Relaxed structures: Fd-3m Y2Ti2O7(100) on P21/m Zn3Mo2O9(10-2)

2 cells of Y2Ti2O7(100) on 1 of Zn3Mo2O9(10-2), with [011] along [010]; the film is strained by −0.5% and −3.3% in the plane and +1.5% along its normal. The learned potential PET-MAD placed the film on the substrate, for up to three pairs of terminations. DFT then relaxed up to 6 Å on each side of the interface, with the rest of the substrate held and the rest of the film rigid, and the same atoms of each slab alone.

The strained slab of Fd-3m Y2Ti2O7(100) alone (112 O, 32 Ti and 32 Y atoms), relaxed in r2SCAN+rVV10:
176
Lattice="7.0909 0 0 0 13.7823 0 0 0 35.84" pbc="T T F"
O 3.011 0.753 6.697
O 3.01 4.619 6.696
O 3.011 7.644 6.696
O 3.011 11.51 6.697
Y 3.481 2.686 7.632
Ti 2.92 6.132 7.649
Y 3.482 9.577 7.632
Ti 2.92 13.023 7.649
O 1.442 6.132 8.833
O 1.441 13.023 8.833
O 1.838 2.686 8.991
O 1.838 9.577 8.991
O 3.808 0.575 9.084
O 3.808 4.797 9.084
O 3.809 7.465 9.084
O 3.808 11.688 9.083
O 5.379 2.686 9.396
O 5.378 9.577 9.396
Y 1.789 0.961 10.223
Y 1.789 4.411 10.223
Y 1.79 7.852 10.223
Y 1.789 11.302 10.223
Ti 5.111 1.002 10.256
Ti 5.111 4.37 10.256
Ti 5.111 7.893 10.256
Ti 5.111 11.261 10.256
O 5.749 6.131 10.498
O 5.75 13.023 10.497
O 6.756 1.287 11.466
O 6.756 4.085 11.466
O 6.756 8.178 11.466
O 6.756 10.976 11.466
O 3.889 1.162 11.622
O 3.889 4.21 11.622
O 1.74 6.132 11.631
O 3.889 8.053 11.622
O 3.889 11.101 11.622
O 1.74 13.023 11.631
O 1.793 2.687 12.054
O 1.793 9.578 12.054
Ti 7.083 2.686 12.748
Y 6.972 6.131 12.667
Ti 7.083 9.577 12.748
Y 6.972 13.022 12.667
Ti 3.525 2.686 12.883
Ti 3.525 9.577 12.883
Y 3.343 6.132 13.002
Y 3.343 13.023 13.002
O 5.264 2.684 13.642
O 5.264 9.575 13.642
O 0.266 1.274 14.106
O 3.169 1.276 14.105
O 0.263 4.099 14.105
O 3.174 4.097 14.107
O 5.263 6.132 14.077
O 0.266 8.165 14.106
O 3.169 8.167 14.105
O 0.263 10.99 14.105
O 3.174 10.989 14.107
O 5.263 13.023 14.077
O 1.719 6.13 14.541
O 1.719 13.021 14.541
Ti 1.718 0.963 15.376
Y 5.264 0.964 15.377
Ti 1.719 4.406 15.376
Y 5.263 4.409 15.377
Ti 1.718 7.854 15.376
Y 5.264 7.855 15.377
Ti 1.719 11.297 15.376
Y 5.263 11.3 15.377
O 1.719 2.684 16.215
O 1.719 9.575 16.215
O 0.262 0.655 16.647
O 3.173 0.652 16.646
O 0.267 4.718 16.648
O 3.17 4.719 16.648
O 0.262 7.546 16.647
O 3.173 7.544 16.646
O 0.267 11.609 16.648
O 3.17 11.61 16.648
O 5.263 2.687 16.677
O 5.263 9.578 16.677
O 5.264 6.13 17.11
O 5.264 13.021 17.11
Y 3.491 2.685 17.933
Y 7.036 2.686 17.933
Ti 3.491 6.131 17.932
Ti 7.037 6.131 17.932
Y 3.491 9.577 17.933
Y 7.036 9.577 17.933
Ti 3.491 13.022 17.932
Ti 7.037 13.022 17.932
O 1.719 6.13 18.755
O 1.719 13.021 18.755
O 3.808 0.654 19.218
O 6.719 0.652 19.219
O 1.717 2.687 19.189
O 3.812 4.719 19.218
O 6.714 4.721 19.218
O 3.808 7.545 19.218
O 6.719 7.543 19.219
O 1.717 9.578 19.189
O 3.812 11.61 19.218
O 6.714 11.612 19.218
O 5.265 2.684 19.653
O 5.265 9.575 19.653
Y 1.717 0.964 20.49
Ti 5.264 0.96 20.489
Y 1.718 4.409 20.489
Ti 5.263 4.408 20.489
Y 1.717 7.855 20.49
Ti 5.264 7.851 20.489
Y 1.718 11.3 20.489
Ti 5.263 11.299 20.489
O 5.264 6.13 21.328
O 5.264 13.021 21.328
O 3.812 1.273 21.76
O 6.715 1.273 21.761
O 3.807 4.1 21.759
O 6.719 4.098 21.758
O 1.718 6.132 21.789
O 3.812 8.164 21.76
O 6.715 8.164 21.761
O 3.807 10.991 21.759
O 6.719 10.989 21.758
O 1.718 13.023 21.789
O 1.718 2.684 22.223
O 1.718 9.575 22.223
Ti 7.052 2.686 22.921
Ti 7.052 9.577 22.921
Y 7.001 6.131 23
Y 7.001 13.022 23
Ti 3.557 2.687 23.136
Y 3.48 6.135 23.116
Ti 3.557 9.579 23.136
Y 3.48 13.026 23.116
O 5.291 2.687 23.762
O 5.291 9.578 23.762
O 0.228 1.274 24.278
O 0.228 4.098 24.277
O 5.297 6.131 24.254
O 0.228 8.165 24.278
O 0.228 10.989 24.277
O 5.297 13.023 24.254
O 3.249 1.271 24.474
O 3.25 4.102 24.477
O 3.249 8.162 24.474
O 3.25 10.993 24.477
O 1.786 6.131 24.77
O 1.786 13.022 24.77
Ti 1.524 1.014 25.509
Ti 1.525 4.354 25.51
Ti 1.524 7.905 25.509
Ti 1.525 11.245 25.51
Y 5.321 0.97 25.645
Y 5.321 4.405 25.646
Y 5.321 7.862 25.645
Y 5.321 11.296 25.646
O 1.802 2.684 26.413
O 1.802 9.575 26.413
O 0.353 0.529 26.775
O 0.353 4.844 26.777
O 0.353 7.42 26.775
O 0.353 11.735 26.777
O 5.46 2.686 26.889
O 5.46 9.577 26.889
O 5.013 6.132 27.045
O 5.013 13.023 27.045
Y 0.037 2.684 28.187
Ti 6.542 6.131 28.201
Y 0.037 9.575 28.187
Ti 6.542 13.022 28.201
O 6.676 0.75 29.155
O 6.669 4.619 29.153
O 6.676 7.641 29.155
O 6.669 11.511 29.153
